Relaxed structures from a DFT study of Al on Si's site next to Al on Si's site in Si (Fd-3m)

They can include metastable forms, forms that only their symmetry keeps from distorting, and reference structures, such as a clean host or a free molecule. Many lattices were held, and may come from another functional. Learned potentials proposed many of the starting structures, and made any amorphous part.

A supercell with the defect (2 Al and 214 Si atoms, charge -1, net moment 1 μB), relaxed in HSE06:
216
Lattice="16.3327 0 0 0 0 16.3327 0 -16.3327 0" pbc="T T T"
Si 0.681 -15.652 0.68
Si 11.572 -15.653 0.675
Si 6.134 -15.649 0.686
Si 3.405 -12.927 0.683
Si 8.849 -12.93 0.678
Si 14.291 -12.934 0.675
Si 0.681 -10.206 0.684
Si 6.125 -10.207 0.682
Si 11.569 -10.211 0.678
Si 3.402 -7.483 0.686
Si 8.846 -7.486 0.682
Si 14.288 -7.495 0.684
Si 0.68 -4.765 0.683
Si 6.122 -4.763 0.686
Si 11.566 -4.766 0.681
Si 3.403 -2.042 0.683
Si 8.844 -2.042 0.684
Si 14.291 -2.043 0.679
Si 4.767 -14.289 2.041
Si 10.211 -14.291 2.036
Si 15.652 -14.29 2.039
Si 2.045 -11.56 2.038
Si 7.487 -11.569 2.04
Si 12.931 -11.572 2.036
Si 4.764 -8.844 2.044
Si 10.208 -8.848 2.04
Si 15.651 -8.849 2.038
Si 2.042 -6.12 2.047
Si 7.484 -6.125 2.044
Si 12.928 -6.128 2.039
Si 4.761 -3.402 2.047
Si 10.199 -3.406 2.036
Si 15.652 -3.402 2.042
Si 2.042 -0.68 2.043
Si 7.489 -0.68 2.039
Si 12.93 -0.68 2.039
Si 14.291 -15.653 3.403
Si 3.405 -15.649 3.401
Si 8.842 -15.649 3.394
Si 0.681 -12.916 3.389
Si 6.124 -12.927 3.404
Si 11.569 -12.931 3.399
Si 3.402 -10.203 3.407
Si 8.845 -10.207 3.403
Si 14.288 -10.204 3.394
Si 0.678 -7.492 3.397
Si 6.12 -7.482 3.407
Si 11.566 -7.486 3.403
Si 3.394 -4.755 3.415
Si 8.842 -4.763 3.406
Si 14.287 -4.767 3.399
Si 0.678 -2.039 3.406
Si 6.131 -2.039 3.396
Si 11.554 -2.042 3.388
Si 2.04 -14.272 4.744
Si 15.652 -11.555 4.749
Si 12.91 -3.402 4.742
Si 10.193 -0.68 4.748
Si 7.487 -14.289 4.761
Si 12.929 -14.289 4.761
Si 4.763 -11.565 4.764
Si 10.208 -11.569 4.76
Si 2.041 -8.841 4.768
Si 7.483 -8.844 4.763
Si 12.928 -8.848 4.76
Si 4.758 -6.119 4.769
Si 10.204 -6.124 4.763
Si 15.651 -6.136 4.752
Si 2.032 -3.392 4.781
Si 7.48 -3.402 4.767
Si 4.776 -0.68 4.751
Si 15.651 -0.679 4.768
Si 11.547 -15.653 6.105
Si 0.686 -15.623 6.101
Si 6.127 -15.649 6.122
Si 3.403 -12.928 6.124
Si 8.845 -12.927 6.122
Si 14.292 -12.91 6.106
Si 0.68 -10.207 6.125
Si 6.121 -10.203 6.125
Si 11.565 -10.207 6.122
Si 3.393 -7.473 6.134
Si 8.841 -7.483 6.125
Si 14.287 -7.489 6.122
Si 0.653 -4.768 6.12
Si 6.112 -4.755 6.133
Si 11.566 -4.766 6.123
Si 3.409 -2.014 6.118
Si 8.844 -2.042 6.124
Si 14.259 -2.048 6.099
Si 15.571 -3.438 7.449
Si 2.08 -0.602 7.447
Si 4.784 -14.272 7.487
Si 10.204 -14.288 7.481
Si 15.647 -14.267 7.456
Si 2.041 -11.569 7.487
Si 7.489 -11.56 7.483
Si 12.928 -11.566 7.481
Si 10.199 -8.851 7.482
Si 4.76 -8.841 7.486
Si 15.652 -8.845 7.486
Si 2.031 -6.106 7.496
Si 7.48 -6.12 7.486
Si 12.911 -6.145 7.487
Si 4.746 -3.392 7.495
Si 10.208 -3.402 7.486
Si 7.484 -0.68 7.486
Si 12.904 -0.674 7.454
Si 8.848 -15.652 8.846
Si 3.427 -15.623 8.841
Si 14.254 -15.617 8.765
Si 0.681 -12.936 8.847
Si 6.138 -12.916 8.847
Si 11.557 -12.919 8.846
Si 3.403 -10.206 8.848
Si 8.844 -10.206 8.846
Si 14.291 -10.209 8.846
Si 0.678 -7.483 8.85
Si 6.13 -7.492 8.849
Si 11.554 -7.5 8.847
Si 8.845 -4.765 8.847
Si 14.261 -4.788 8.841
Al 0.763 -2.123 8.764
Si 6.122 -2.04 8.85
Si 11.573 -2.043 8.846
Si 3.408 -4.768 8.874
Si 2.072 -14.267 10.214
Si 7.488 -14.29 10.208
Si 12.925 -14.287 10.181
Si 4.778 -11.555 10.208
Si 10.202 -11.563 10.206
Si 15.655 -11.571 10.205
Si 2.042 -8.845 10.208
Si 7.489 -8.849 10.209
Si 12.93 -8.848 10.207
Si 4.776 -6.136 10.209
Si 10.194 -6.138 10.208
Si 15.652 -6.119 10.208
Si 7.485 -3.402 10.208
Si 12.906 -3.432 10.214
Si 4.76 -0.679 10.209
Si 10.211 -0.683 10.205
Si 2.079 -3.438 10.289
Al 15.569 -0.599 10.29
Si 6.125 -15.653 11.569
Si 11.586 -15.663 11.56
Si 0.762 -15.617 11.606
Si 3.422 -12.91 11.568
Si 8.853 -12.934 11.569
Si 14.301 -12.949 11.559
Si 0.681 -10.209 11.569
Si 6.134 -10.204 11.572
Si 11.573 -10.214 11.569
Si 3.405 -7.489 11.573
Si 8.843 -7.495 11.572
Si 14.292 -7.486 11.568
Si 0.686 -4.788 11.599
Si 6.128 -4.767 11.573
Si 11.549 -4.782 11.567
Si 14.252 -2.12 11.608
Si 3.429 -2.048 11.601
Si 8.848 -2.043 11.569
Si 4.767 -14.289 12.931
Si 10.221 -14.3 12.921
Si 15.68 -14.287 12.935
Si 2.046 -11.566 12.932
Si 7.492 -11.572 12.929
Si 12.94 -11.582 12.92
Si 10.212 -8.852 12.929
Si 4.768 -8.848 12.932
Si 15.653 -8.848 12.93
Si 2.04 -6.145 12.949
Si 7.488 -6.128 12.932
Si 12.929 -6.127 12.931
Si 10.206 -3.406 12.932
Si 7.489 -0.68 12.931
Si 12.924 -0.708 12.936
Si 4.786 -3.402 12.95
Si 15.646 -3.432 12.954
Si 2.074 -0.674 12.956
Si 3.423 -15.653 14.313
Si 8.853 -15.653 14.288
Si 14.3 -15.663 14.274
Si 0.682 -12.919 14.303
Si 6.128 -12.931 14.291
Si 11.575 -12.936 14.286
Si 3.405 -10.207 14.295
Si 8.849 -10.21 14.291
Si 14.291 -10.214 14.287
Si 0.681 -7.5 14.306
Si 6.125 -7.486 14.294
Si 11.57 -7.489 14.29
Si 3.404 -4.766 14.294
Si 8.846 -4.766 14.294
Si 14.293 -4.782 14.311
Si 0.682 -2.043 14.287
Si 6.14 -2.042 14.306
Si 11.556 -2.042 14.304
Si 7.491 -14.291 15.649
Si 12.939 -14.3 15.64
Si 10.213 -11.573 15.647
Si 12.931 -8.852 15.648
Si 15.655 -0.683 15.649
Si 2.046 -14.288 15.656
Si 4.767 -11.569 15.652
Si 15.654 -11.563 15.658
Si 2.045 -8.851 15.661
Si 7.488 -8.848 15.652
Si 4.764 -6.124 15.656
Si 10.209 -6.128 15.651
Si 15.652 -6.138 15.666
Si 2.041 -3.402 15.652
Si 7.491 -3.406 15.661
Si 12.928 -3.406 15.654
Si 4.779 -0.68 15.667
Si 10.201 -0.683 15.659
